Relaxed structures from a DFT study of the 180° domain wall on (10-10) in wurtzite Al0.500Ga0.500N

They can include metastable forms and reference structures, such as a clean host or a free molecule. Learned potentials proposed many of the starting structures, and made any amorphous part.

The alloy with the wall at one place (54 Al, 54 Ga and 108 N atoms), relaxed in r2SCAN+rVV10:
216
Lattice="10.1654 0 0.0038 0 9.4152 -0.0006 0.0085 1.5692 24.5393" pbc="T T T"
N 2.76 2.239 0.93
N 2.795 5.404 0.949
N 7.825 5.412 0.936
N 7.89 8.509 0.937
Ga 4.747 2.255 0.972
N 7.914 2.29 0.998
Al 9.828 2.258 0.965
Ga 4.78 5.418 0.962
Ga 9.817 5.401 0.963
Al 4.753 8.541 0.96
N 2.842 8.572 0.985
Al 9.803 8.554 0.959
N 0.29 0.691 1.786
Al 2.185 0.696 1.817
Ga 7.264 0.683 1.828
Ga 2.169 3.828 1.832
N 5.41 3.831 1.841
Al 7.296 3.849 1.829
N 0.229 7.013 1.845
Ga 2.176 6.984 1.835
N 5.399 7.016 1.828
Al 7.285 6.975 1.826
N 5.328 0.658 1.862
N 0.228 3.8 1.864
N 2.823 0.7 3.609
Al 4.723 0.686 3.649
Ga 9.806 0.698 3.638
N 7.903 3.885 3.632
N 7.887 6.973 3.639
Al 9.792 6.965 3.644
N 7.873 0.653 3.67
Ga 4.731 3.847 3.664
Al 9.801 3.847 3.659
N 2.791 3.876 3.676
N 2.802 6.935 3.678
Ga 4.742 6.977 3.657
N 5.327 2.229 4.534
Ga 7.278 2.274 4.544
N 0.277 5.411 4.499
Al 7.287 5.42 4.546
N 0.244 8.505 4.523
N 5.374 8.578 4.545
N 0.223 2.301 4.563
Ga 2.176 2.267 4.561
Al 2.178 5.409 4.573
N 5.392 5.411 4.604
Ga 2.186 8.542 4.562
Al 7.273 8.523 4.551
N 7.87 5.448 6.343
N 2.761 2.263 6.418
Ga 4.705 2.269 6.366
N 7.94 2.27 6.368
Al 9.83 2.27 6.369
N 2.807 5.406 6.37
Al 4.719 5.416 6.367
Ga 9.819 5.407 6.357
N 2.775 8.548 6.419
Ga 4.726 8.532 6.374
N 7.851 8.498 6.351
Ga 9.805 8.539 6.369
N 0.296 3.808 7.247
N 0.281 0.727 7.255
Al 2.178 0.697 7.293
N 5.342 0.701 7.282
Ga 7.278 0.694 7.278
Al 2.191 3.847 7.275
Ga 7.266 3.847 7.263
N 5.319 3.874 7.252
N 5.348 6.93 7.303
N 0.324 6.972 7.274
Al 2.214 6.965 7.286
Al 7.252 6.967 7.27
N 2.755 0.698 9.099
Ga 4.718 0.691 9.107
N 7.867 0.696 9.132
Ga 9.82 0.697 9.105
N 2.751 3.837 9.084
Ga 4.709 3.845 9.092
N 7.878 3.813 9.101
Ga 9.83 3.834 9.093
N 2.817 6.976 9.087
Al 4.723 6.971 9.09
N 7.863 7.003 9.056
Ga 9.818 6.979 9.096
N 0.291 2.264 10.042
Al 2.176 2.271 9.978
N 5.395 2.274 9.989
Al 7.284 2.268 9.993
N 0.321 5.411 9.994
Al 2.213 5.413 9.989
N 5.293 5.443 10.032
Ga 7.245 5.411 9.991
N 0.304 8.542 10.036
Al 2.192 8.533 9.977
N 5.375 8.5 9.976
Al 7.269 8.538 9.976
N 7.937 8.529 11.742
N 2.792 2.302 11.761
Ga 4.728 2.285 11.813
N 7.92 2.317 11.778
Al 9.814 2.265 11.824
N 2.809 5.406 11.8
Al 4.709 5.407 11.835
N 7.892 5.369 11.827
Ga 9.828 5.404 11.827
N 2.778 8.508 11.777
Ga 4.721 8.521 11.816
Al 9.827 8.546 11.82
N 0.302 3.796 12.659
Al 2.21 3.84 12.659
Al 7.271 3.828 12.676
N 5.351 3.874 12.699
N 5.309 6.936 12.722
N 0.269 7.012 12.697
Al 2.189 6.963 12.663
Ga 7.299 6.978 12.679
N 0.19 10.115 12.705
Ga 2.192 10.121 12.658
N 5.348 10.111 12.678
Ga 7.332 10.116 12.656
N 2.366 3.798 14.534
N 2.275 6.967 14.541
Ga 0.378 3.818 14.592
Al 5.439 3.832 14.584
N 7.357 3.821 14.555
Al 0.367 6.993 14.58
Al 5.458 6.97 14.592
N 7.367 7.018 14.622
Al 0.351 10.107 14.589
Ga 5.436 10.116 14.607
N 7.419 10.077 14.594
N 2.27 10.155 14.6
Ga 2.939 5.4 15.432
N 4.881 5.405 15.427
N 9.938 5.435 15.434
Ga 2.899 8.542 15.442
N 4.831 8.504 15.447
N 9.943 2.232 15.503
Al 2.918 2.274 15.457
N 4.82 2.302 15.493
Ga 8.003 2.264 15.475
Ga 8 5.399 15.45
Al 8.03 8.546 15.46
N 9.924 8.542 15.465
N 2.274 2.307 17.248
Al 0.379 2.26 17.291
Al 5.463 2.273 17.28
N 7.362 2.264 17.328
Ga 0.387 5.391 17.28
N 2.33 5.366 17.282
Ga 5.469 5.384 17.282
N 7.415 5.359 17.312
N 2.245 8.543 17.271
Al 0.358 8.562 17.27
Ga 5.491 8.554 17.272
N 7.44 8.591 17.258
Al 2.909 3.822 18.176
N 4.803 3.79 18.168
Al 8.012 3.811 18.195
N 9.909 3.794 18.201
Ga 2.914 6.976 18.186
N 4.859 6.98 18.183
Ga 8.015 6.981 18.186
N 9.958 7.005 18.168
Ga 2.901 10.124 18.173
N 4.852 10.147 18.164
Al 8.019 10.125 18.189
N 9.928 10.119 18.18
Al 0.375 3.821 19.985
Ga 5.466 3.825 19.995
N 7.419 3.797 19.987
N 2.278 3.862 19.959
Ga 0.393 6.983 20.008
N 2.342 6.979 20.047
Ga 5.454 6.98 20.023
N 7.403 7.011 20.027
Al 0.354 10.117 19.983
N 2.258 10.08 20.011
Ga 5.483 10.112 20.001
N 7.441 10.11 19.994
Ga 2.916 2.27 20.888
Al 8.015 2.255 20.898
N 9.915 2.267 20.865
Al 2.897 5.389 20.89
N 4.788 5.392 20.895
Ga 8.03 5.399 20.899
N 9.976 5.362 20.92
Al 2.924 8.553 20.893
Al 8.004 8.557 20.909
N 9.888 8.583 20.88
N 4.861 2.257 20.952
N 4.817 8.561 20.953
N 7.374 2.231 22.692
Ga 0.372 2.271 22.72
N 2.305 2.297 22.73
Al 5.476 2.253 22.737
Al 0.387 5.392 22.722
N 2.28 5.358 22.686
Ga 5.453 5.396 22.719
N 7.384 5.434 22.731
N 7.383 8.546 22.706
Ga 0.36 8.55 22.715
N 2.295 8.556 22.671
Al 5.484 8.562 22.728
Al 2.907 3.838 23.591
N 4.824 3.793 23.572
Ga 7.984 3.831 23.592
N 9.966 3.87 23.628
N 9.898 6.935 23.559
Ga 2.897 6.965 23.556
N 4.874 7.014 23.569
Al 7.979 6.988 23.59
Ga 2.924 10.117 23.586
N 4.925 10.111 23.62
Al 7.977 10.101 23.589
N 9.892 10.117 23.623

The alloy with the wall at one place (54 Al, 54 Ga and 108 N atoms), relaxed in r2SCAN+rVV10:
216
Lattice="10.1654 0 -0.0039 0 9.4152 -0.0003 -0.01 1.5701 24.5389" pbc="T T T"
N 2.809 2.273 0.907
Al 4.722 2.266 0.938
N 2.779 8.499 0.919
Al 4.701 8.541 0.944
N 7.842 8.536 0.904
N 7.891 2.297 0.987
Al 9.796 2.284 0.964
N 2.749 5.439 0.957
Ga 4.732 5.404 0.968
N 7.906 5.378 0.97
Al 9.825 5.402 0.959
Ga 9.821 8.525 0.961
N 0.238 0.73 1.808
Ga 2.174 0.691 1.8
N 5.285 0.695 1.782
Ga 7.229 0.693 1.815
N 0.203 3.836 1.844
Ga 2.144 3.831 1.806
N 5.383 3.795 1.798
Al 7.271 3.841 1.826
Al 2.169 6.982 1.829
Ga 7.252 6.971 1.836
N 0.272 6.936 1.873
N 5.307 7.015 1.851
Ga 4.702 0.677 3.643
Ga 9.784 0.683 3.648
N 2.786 3.838 3.637
Ga 4.723 3.848 3.634
N 7.874 3.88 3.624
Al 9.77 3.853 3.637
N 2.806 7.009 3.625
Al 4.71 6.979 3.644
N 2.757 0.657 3.659
N 7.84 0.652 3.668
N 7.9 6.977 3.684
Al 9.792 6.968 3.655
N 0.208 2.305 4.526
Ga 7.258 2.279 4.548
Ga 2.147 5.419 4.542
N 5.373 5.448 4.52
Al 2.159 8.529 4.543
N 5.368 8.499 4.53
Ga 2.154 2.262 4.557
N 5.316 2.264 4.553
N 0.187 5.402 4.551
Al 7.278 5.415 4.552
N 0.262 8.5 4.568
Al 7.262 8.518 4.561
N 7.893 8.502 6.348
N 2.753 8.572 6.331
N 2.735 2.263 6.417
Ga 4.693 2.276 6.383
N 7.861 2.311 6.391
Ga 9.802 2.272 6.375
N 2.781 5.376 6.375
Ga 4.729 5.409 6.361
N 7.865 5.399 6.363
Al 9.775 5.405 6.352
Ga 4.707 8.527 6.358
Al 9.795 8.533 6.352
N 0.203 6.965 7.232
N 0.249 0.65 7.28
Al 2.149 0.682 7.262
N 5.33 0.688 7.266
Ga 7.264 0.69 7.26
Al 2.165 3.841 7.268
N 5.363 3.842 7.304
N 0.275 3.887 7.255
Al 7.25 3.853 7.27
Ga 2.151 6.978 7.264
N 5.365 6.974 7.314
Al 7.264 6.962 7.257
N 2.843 3.84 9.034
N 2.76 0.649 9.053
Ga 4.7 0.691 9.097
N 7.919 0.728 9.095
Al 9.802 0.681 9.076
Al 4.735 3.848 9.089
N 7.822 3.845 9.075
Ga 9.767 3.846 9.082
N 7.843 6.929 9.061
N 2.823 7.013 9.095
Al 4.716 6.962 9.092
Ga 9.783 6.975 9.092
N 0.208 2.237 9.932
Ga 2.187 2.265 9.924
N 5.364 2.295 9.925
Ga 7.28 8.544 9.946
Al 7.283 2.272 9.952
N 0.226 5.402 10.008
Ga 2.209 5.406 9.959
N 5.307 5.408 9.963
Al 7.233 5.394 9.95
Al 2.173 8.539 9.967
N 5.303 8.505 9.956
N 0.252 8.573 9.975
N 7.43 2.268 11.842
N 7.329 5.364 11.833
Ga 0.284 2.267 11.874
N 2.259 2.271 11.852
Ga 5.426 2.275 11.858
Al 0.34 5.406 11.879
N 2.248 5.436 11.901
Al 5.413 5.41 11.851
Al 0.335 8.54 11.863
N 2.258 8.504 11.854
Ga 5.396 8.526 11.885
N 7.373 8.577 11.885
Al 7.969 3.839 12.721
N 4.816 3.87 12.723
Al 2.888 6.974 12.734
Ga 7.969 6.956 12.721
N 9.904 6.975 12.691
Ga 2.857 10.105 12.745
N 4.789 10.122 12.746
Al 7.986 10.124 12.728
Ga 2.877 3.839 12.755
N 9.862 3.882 12.758
N 4.783 6.925 12.763
N 9.877 10.063 12.767
N 7.4 3.833 14.537
Ga 0.346 6.973 14.548
N 2.283 6.972 14.523
Al 5.428 6.962 14.546
N 7.387 10.159 14.527
Al 0.318 3.83 14.553
N 2.215 3.798 14.592
Ga 5.45 3.835 14.559
N 7.325 6.932 14.565
Al 0.33 10.119 14.563
Ga 5.441 10.125 14.57
N 2.223 10.153 14.591
N 9.866 2.267 15.414
N 4.825 5.431 15.445
N 9.86 5.375 15.433
N 4.823 8.508 15.424
Ga 7.976 8.542 15.441
Al 2.867 2.271 15.478
N 4.768 2.277 15.496
Al 7.969 2.281 15.452
Ga 2.882 5.394 15.473
Al 7.962 5.392 15.451
Ga 2.875 8.551 15.473
N 9.931 8.573 15.48
N 7.32 2.303 17.238
N 7.379 5.37 17.249
Ga 0.353 2.269 17.258
N 2.307 2.272 17.285
Al 5.412 2.275 17.272
Ga 0.345 5.397 17.269
N 2.298 5.397 17.331
Ga 5.427 5.394 17.284
Al 0.364 8.544 17.273
N 2.26 8.543 17.33
Ga 5.408 8.545 17.271
N 7.341 8.542 17.267
N 4.774 10.152 18.15
Al 2.899 3.824 18.193
N 4.797 3.795 18.203
Al 7.939 3.829 18.173
N 9.833 3.828 18.181
Al 2.869 6.975 18.202
N 4.76 6.971 18.183
Ga 7.978 6.966 18.181
N 9.921 7.009 18.162
Al 2.878 10.12 18.184
Ga 7.969 10.127 18.166
N 9.915 10.081 18.156
Ga 0.354 3.842 19.999
N 2.31 3.827 19.991
Al 5.408 3.83 19.993
N 7.315 3.872 19.963
Ga 0.349 6.972 20.015
N 2.306 6.971 20.011
Ga 5.417 6.968 20.004
N 7.376 6.973 20.032
Ga 0.36 10.105 20.002
N 2.321 10.123 19.994
Ga 5.405 10.124 19.99
N 7.355 10.077 20.003
Al 2.9 2.27 20.897
N 4.801 2.305 20.927
Ga 7.949 2.276 20.894
N 9.889 2.269 20.907
Al 2.88 5.395 20.885
N 4.768 5.363 20.873
Al 7.965 5.396 20.878
N 9.858 5.4 20.946
N 4.754 8.547 20.899
Al 7.974 8.54 20.893
N 9.865 8.541 20.94
Al 2.87 8.55 20.889
N 7.294 2.232 22.732
Ga 0.363 2.271 22.743
N 2.31 2.263 22.703
Al 5.402 2.265 22.728
Al 0.345 5.404 22.734
N 2.239 5.358 22.671
Ga 5.413 5.386 22.708
N 7.352 5.401 22.659
Al 0.339 8.54 22.724
N 2.228 8.593 22.669
Ga 5.424 8.564 22.72
N 7.366 8.578 22.681
Al 2.877 3.831 23.564
N 4.796 3.802 23.599
Ga 7.939 3.828 23.586
N 9.931 3.87 23.629
Ga 2.82 6.98 23.555
N 4.8 6.975 23.58
Ga 7.962 6.98 23.571
N 9.967 6.975 23.61
Al 2.868 10.111 23.572
N 4.783 10.145 23.604
Al 7.955 10.112 23.572
N 9.867 10.079 23.561

The alloy with the wall at one place (54 Al, 54 Ga and 108 N atoms), relaxed in r2SCAN+rVV10:
216
Lattice="10.1654 0 0 0 9.4152 0 -0.0193 1.5693 24.5389" pbc="T T T"
N 2.808 2.272 0.904
Al 4.721 2.266 0.937
N 2.778 8.499 0.917
Al 4.701 8.541 0.943
N 7.841 8.536 0.904
N 7.89 2.297 0.987
Al 9.795 2.283 0.968
N 2.748 5.439 0.955
Ga 4.731 5.403 0.967
N 7.905 5.378 0.97
Al 9.824 5.402 0.962
Ga 9.82 8.525 0.963
N 0.237 0.729 1.807
Ga 2.173 0.691 1.796
N 5.284 0.695 1.781
Ga 7.228 0.693 1.815
N 0.201 3.836 1.843
Ga 2.142 3.83 1.801
N 5.381 3.795 1.797
Al 7.269 3.841 1.826
Al 2.167 6.982 1.826
N 5.305 7.014 1.85
Ga 7.25 6.97 1.835
N 0.271 6.936 1.872
Ga 4.702 0.677 3.644
N 2.784 3.837 3.632
Ga 4.722 3.848 3.634
N 7.872 3.88 3.625
Al 9.769 3.853 3.641
N 2.804 7.01 3.622
Al 4.709 6.978 3.644
N 2.755 0.657 3.656
N 7.838 0.652 3.669
Ga 9.783 0.681 3.652
N 7.898 6.976 3.684
Al 9.79 6.968 3.658
N 0.207 2.304 4.522
Ga 2.15 2.261 4.549
Ga 7.251 2.28 4.543
Ga 2.141 5.418 4.529
N 5.371 5.447 4.518
Al 2.155 8.53 4.534
N 5.366 8.499 4.528
N 5.311 2.265 4.555
N 0.184 5.404 4.55
Al 7.272 5.415 4.55
N 0.259 8.499 4.568
Al 7.257 8.517 4.556
N 7.898 8.5 6.344
N 2.759 8.574 6.323
N 2.74 2.265 6.413
Ga 4.686 2.279 6.394
N 7.865 2.311 6.388
Ga 9.795 2.268 6.379
N 2.79 5.371 6.362
Ga 4.728 5.407 6.366
N 7.865 5.4 6.366
Al 9.762 5.41 6.359
Ga 4.703 8.527 6.36
Al 9.791 8.531 6.364
N 0.242 0.652 7.249
Al 2.162 0.684 7.237
N 5.313 0.688 7.238
Ga 7.286 0.687 7.225
Al 2.157 3.843 7.229
N 0.251 3.886 7.211
N 0.184 6.964 7.217
Ga 2.174 6.974 7.218
Al 7.281 6.964 7.245
N 5.36 3.842 7.279
Al 7.27 3.853 7.256
N 5.361 6.975 7.276
Al 0.338 0.687 9.137
N 2.26 0.655 9.122
N 2.288 3.847 9.098
N 7.356 6.943 9.141
N 2.284 7.002 9.146
Ga 5.399 0.685 9.163
N 7.374 0.727 9.163
Ga 0.306 3.844 9.152
N 7.371 3.836 9.15
Al 5.448 3.851 9.154
Ga 0.304 6.971 9.162
Al 5.432 6.967 9.152
N 9.858 2.226 9.987
Ga 2.887 2.261 9.988
N 4.824 2.309 10.002
Al 7.973 2.277 10.008
Ga 2.91 5.409 10.013
N 4.864 5.406 10.029
Al 7.947 5.394 10.024
Al 2.872 8.542 10.015
N 4.764 8.495 10.011
Ga 7.981 8.543 10.023
N 9.836 5.403 10.08
N 9.919 8.583 10.054
Ga 0.318 2.262 11.84
N 2.255 2.269 11.82
Ga 5.465 2.277 11.833
N 7.427 2.268 11.833
Al 0.34 5.405 11.846
N 2.233 5.435 11.848
Al 5.435 5.408 11.836
N 7.328 5.363 11.818
Al 0.357 8.542 11.844
N 2.259 8.504 11.817
Ga 5.422 8.522 11.845
N 7.361 8.576 11.868
Ga 2.876 3.842 12.75
Al 7.974 3.839 12.737
N 4.825 3.869 12.722
Al 2.883 6.969 12.729
Ga 7.97 6.956 12.736
N 9.916 6.976 12.695
Ga 2.866 10.105 12.746
N 4.806 10.12 12.735
Al 7.988 10.121 12.742
N 9.876 3.875 12.755
N 4.79 6.925 12.757
N 9.888 10.065 12.768
Al 0.321 3.828 14.546
N 7.403 3.832 14.543
Ga 0.347 6.971 14.544
N 2.286 6.97 14.516
Al 5.426 6.962 14.539
N 7.39 10.158 14.532
N 2.22 3.798 14.585
Ga 5.448 3.834 14.554
N 7.326 6.932 14.571
Al 0.332 10.119 14.558
Ga 5.441 10.123 14.561
N 2.228 10.152 14.586
N 9.87 2.267 15.417
N 4.828 5.431 15.444
N 9.863 5.372 15.436
N 4.825 8.507 15.423
Ga 7.98 8.542 15.447
Al 2.872 2.27 15.475
N 4.771 2.275 15.494
Al 7.974 2.28 15.457
Ga 2.887 5.393 15.47
Al 7.965 5.391 15.456
Ga 2.879 8.548 15.47
N 9.935 8.572 15.483
N 7.322 2.302 17.239
Ga 0.355 2.269 17.257
N 2.309 2.272 17.282
Al 5.414 2.273 17.27
Ga 0.347 5.396 17.267
N 2.3 5.396 17.328
Ga 5.429 5.394 17.282
N 7.382 5.369 17.251
Al 0.366 8.544 17.271
N 2.263 8.541 17.326
Ga 5.41 8.544 17.269
N 7.344 8.541 17.269
N 4.776 10.152 18.149
Al 2.901 3.824 18.191
N 4.799 3.794 18.202
Al 7.941 3.828 18.175
N 9.836 3.827 18.185
Al 2.871 6.974 18.2
N 4.762 6.971 18.182
Ga 7.98 6.965 18.183
N 9.924 7.008 18.165
Al 2.881 10.119 18.181
Ga 7.971 10.127 18.168
N 9.918 10.08 18.159
Ga 0.355 3.842 19.998
N 2.311 3.827 19.988
Al 5.409 3.829 19.992
N 7.317 3.871 19.964
Ga 0.351 6.971 20.014
N 2.307 6.971 20.009
Ga 5.419 6.967 20.003
N 7.377 6.973 20.033
Ga 0.361 10.105 20.002
N 2.322 10.122 19.991
Ga 5.407 10.124 19.989
N 7.356 10.076 20.003
Al 2.901 2.269 20.895
N 4.802 2.304 20.926
Ga 7.95 2.275 20.894
N 9.891 2.269 20.91
Al 2.881 5.394 20.883
N 4.769 5.363 20.872
Al 7.966 5.396 20.878
N 9.859 5.399 20.949
Al 2.871 8.55 20.887
N 4.755 8.547 20.898
Al 7.975 8.539 20.894
N 9.866 8.541 20.943
N 7.294 2.232 22.732
Ga 0.364 2.27 22.743
N 2.31 2.263 22.701
Al 5.402 2.264 22.727
Al 0.345 5.403 22.734
N 2.239 5.357 22.669
Ga 5.413 5.386 22.707
N 7.352 5.401 22.659
Al 0.34 8.54 22.724
N 2.228 8.593 22.667
Ga 5.424 8.563 22.719
N 7.366 8.578 22.681
Al 2.878 3.831 23.562
N 4.795 3.802 23.597
Ga 7.939 3.828 23.586
N 9.931 3.869 23.632
Ga 2.82 6.979 23.552
N 4.8 6.974 23.579
Ga 7.962 6.979 23.57
N 9.967 6.975 23.613
Al 2.868 10.11 23.57
N 4.783 10.144 23.603
Al 7.954 10.111 23.572
N 9.867 10.078 23.563

The alloy with the wall at one place (54 Al, 54 Ga and 108 N atoms), relaxed in r2SCAN+rVV10:
216
Lattice="10.1654 0 0 0 9.4152 0 -0.0193 1.5693 24.5389" pbc="T T T"
N 2.819 2.275 0.911
Al 4.732 2.267 0.941
N 2.789 8.5 0.923
Al 4.711 8.542 0.947
N 7.852 8.538 0.908
N 7.901 2.298 0.991
Al 9.806 2.285 0.972
N 2.759 5.441 0.961
Ga 4.742 5.406 0.971
N 7.916 5.38 0.975
Al 9.834 5.404 0.967
Ga 9.831 8.526 0.969
N 0.248 0.732 1.812
Ga 2.185 0.693 1.804
N 5.295 0.696 1.786
Ga 7.239 0.695 1.82
N 0.213 3.838 1.849
Ga 2.154 3.833 1.809
N 5.393 3.797 1.801
Al 7.281 3.843 1.83
Al 2.179 6.984 1.833
Ga 7.262 6.972 1.84
N 0.282 6.937 1.878
N 5.317 7.016 1.855
Ga 4.712 0.678 3.646
N 2.795 3.84 3.64
Ga 4.732 3.85 3.636
N 7.884 3.881 3.629
Al 9.779 3.854 3.645
N 2.816 7.011 3.629
Al 4.72 6.98 3.647
N 2.766 0.659 3.663
N 7.85 0.653 3.672
Ga 9.793 0.684 3.656
N 7.91 6.978 3.688
Al 9.802 6.97 3.663
N 0.218 2.307 4.53
Ga 2.157 5.421 4.546
N 5.384 5.45 4.523
Al 2.169 8.531 4.547
N 5.378 8.5 4.533
Ga 2.164 2.264 4.561
N 5.326 2.267 4.556
Ga 7.268 2.281 4.553
N 0.197 5.404 4.556
Al 7.288 5.417 4.557
N 0.272 8.502 4.573
Al 7.272 8.52 4.566
N 2.763 8.575 6.335
N 2.745 2.265 6.42
Ga 4.702 2.279 6.385
N 7.87 2.312 6.395
Ga 9.81 2.274 6.382
N 2.791 5.377 6.378
Ga 4.738 5.411 6.361
N 7.876 5.401 6.368
Al 9.785 5.406 6.359
Ga 4.715 8.528 6.359
N 7.903 8.504 6.352
Al 9.804 8.535 6.36
N 0.214 6.968 7.237
N 0.257 0.653 7.286
Al 2.16 0.685 7.269
N 5.34 0.69 7.265
Ga 7.277 0.691 7.272
Al 2.179 3.843 7.278
N 5.373 3.845 7.306
N 0.286 3.888 7.261
Al 7.262 3.856 7.278
Ga 2.166 6.98 7.273
N 5.376 6.975 7.315
Al 7.277 6.964 7.267
N 2.844 3.842 9.043
N 2.757 0.653 9.059
Ga 4.707 0.692 9.087
N 7.919 0.731 9.107
Al 9.813 0.684 9.082
N 7.825 3.844 9.082
Ga 9.78 3.845 9.084
Al 4.746 3.852 9.085
N 7.845 6.934 9.07
N 2.829 7.015 9.1
Al 4.734 6.962 9.089
Ga 9.794 6.978 9.094
N 5.367 2.297 9.948
N 0.231 2.238 9.97
Ga 2.171 2.268 9.96
Al 7.263 2.274 9.976
N 0.253 5.402 10.035
Ga 2.196 5.408 9.989
N 5.333 5.41 9.998
Al 7.241 5.397 9.985
Al 2.167 8.542 9.986
N 5.325 8.507 9.978
Ga 7.263 8.546 9.989
N 0.267 8.577 10.011
N 2.806 2.268 11.795
Ga 4.745 2.279 11.791
N 7.828 2.272 11.786
Ga 9.775 2.264 11.82
N 2.848 5.437 11.829
Al 4.733 5.412 11.805
N 7.906 5.367 11.763
Al 9.793 5.405 11.814
N 2.763 8.511 11.783
Ga 4.707 8.524 11.818
Al 9.813 8.544 11.809
N 7.927 8.573 11.825
N 5.373 3.877 12.649
N 0.254 6.97 12.626
Ga 2.195 3.85 12.691
Al 7.285 3.838 12.669
N 0.205 3.869 12.708
N 5.316 6.936 12.706
Al 2.175 6.969 12.668
Ga 7.301 6.962 12.667
N 0.199 10.08 12.722
Ga 2.184 10.106 12.687
N 5.378 10.108 12.658
Al 7.289 10.122 12.672
N 2.286 6.972 14.541
Al 0.318 3.826 14.589
N 2.232 3.801 14.633
Ga 5.426 3.838 14.583
N 7.419 3.835 14.556
N 7.354 6.935 14.612
Ga 0.313 6.972 14.578
Al 5.44 6.966 14.578
Al 0.328 10.126 14.6
Ga 5.421 10.122 14.593
N 2.245 10.154 14.63
N 7.408 10.158 14.554
Al 7.98 2.283 15.445
N 9.868 2.269 15.432
N 4.825 5.436 15.449
N 9.862 5.371 15.447
N 4.822 8.508 15.43
Ga 7.988 8.551 15.444
Al 2.881 2.272 15.48
N 4.771 2.277 15.499
Ga 2.891 5.403 15.467
Al 7.975 5.386 15.452
Ga 2.883 8.544 15.467
N 9.932 8.577 15.493
N 7.33 2.304 17.24
Ga 0.366 2.271 17.271
N 2.318 2.274 17.292
Al 5.426 2.275 17.279
Ga 0.358 5.398 17.28
N 2.309 5.4 17.334
Ga 5.439 5.395 17.291
N 7.388 5.369 17.254
Al 0.376 8.545 17.282
N 2.27 8.542 17.333
Ga 5.419 8.547 17.279
N 7.35 8.544 17.274
Al 2.908 3.827 18.195
N 4.807 3.796 18.205
Al 7.948 3.829 18.177
N 9.843 3.83 18.192
Al 2.878 6.976 18.205
N 4.77 6.972 18.186
Ga 7.985 6.966 18.183
N 9.93 7.009 18.171
Al 2.887 10.12 18.186
Ga 7.977 10.13 18.169
N 9.925 10.082 18.166
N 4.783 10.155 18.152
Ga 0.364 3.844 20.005
N 2.32 3.829 19.995
Al 5.418 3.831 19.997
N 7.325 3.872 19.968
Ga 0.359 6.973 20.02
N 2.316 6.973 20.015
Ga 5.428 6.969 20.008
N 7.386 6.974 20.037
Ga 0.37 10.106 20.008
N 2.331 10.124 19.997
Ga 5.416 10.126 19.994
N 7.365 10.079 20.007
Al 2.91 2.271 20.9
N 4.811 2.306 20.93
Ga 7.958 2.277 20.898
N 9.899 2.271 20.915
Al 2.889 5.396 20.889
N 4.778 5.364 20.876
Al 7.975 5.398 20.881
N 4.764 8.549 20.902
Al 7.984 8.541 20.897
N 9.874 8.543 20.949
Al 2.88 8.551 20.893
N 9.868 5.402 20.955
N 7.303 2.234 22.737
Ga 0.373 2.272 22.748
N 2.319 2.265 22.707
Al 5.411 2.266 22.732
Al 0.355 5.405 22.739
N 2.248 5.359 22.675
Ga 5.423 5.388 22.711
N 7.362 5.403 22.663
Al 0.349 8.541 22.729
N 2.237 8.595 22.673
Ga 5.434 8.565 22.723
N 7.376 8.58 22.685
Al 2.887 3.833 23.568
N 4.805 3.804 23.602
Ga 7.949 3.829 23.59
N 9.941 3.871 23.637
Ga 2.83 6.981 23.558
N 4.81 6.976 23.583
Ga 7.972 6.981 23.575
N 9.977 6.976 23.619
Al 2.878 10.112 23.575
N 4.793 10.146 23.607
Al 7.964 10.113 23.576
N 9.877 10.08 23.569
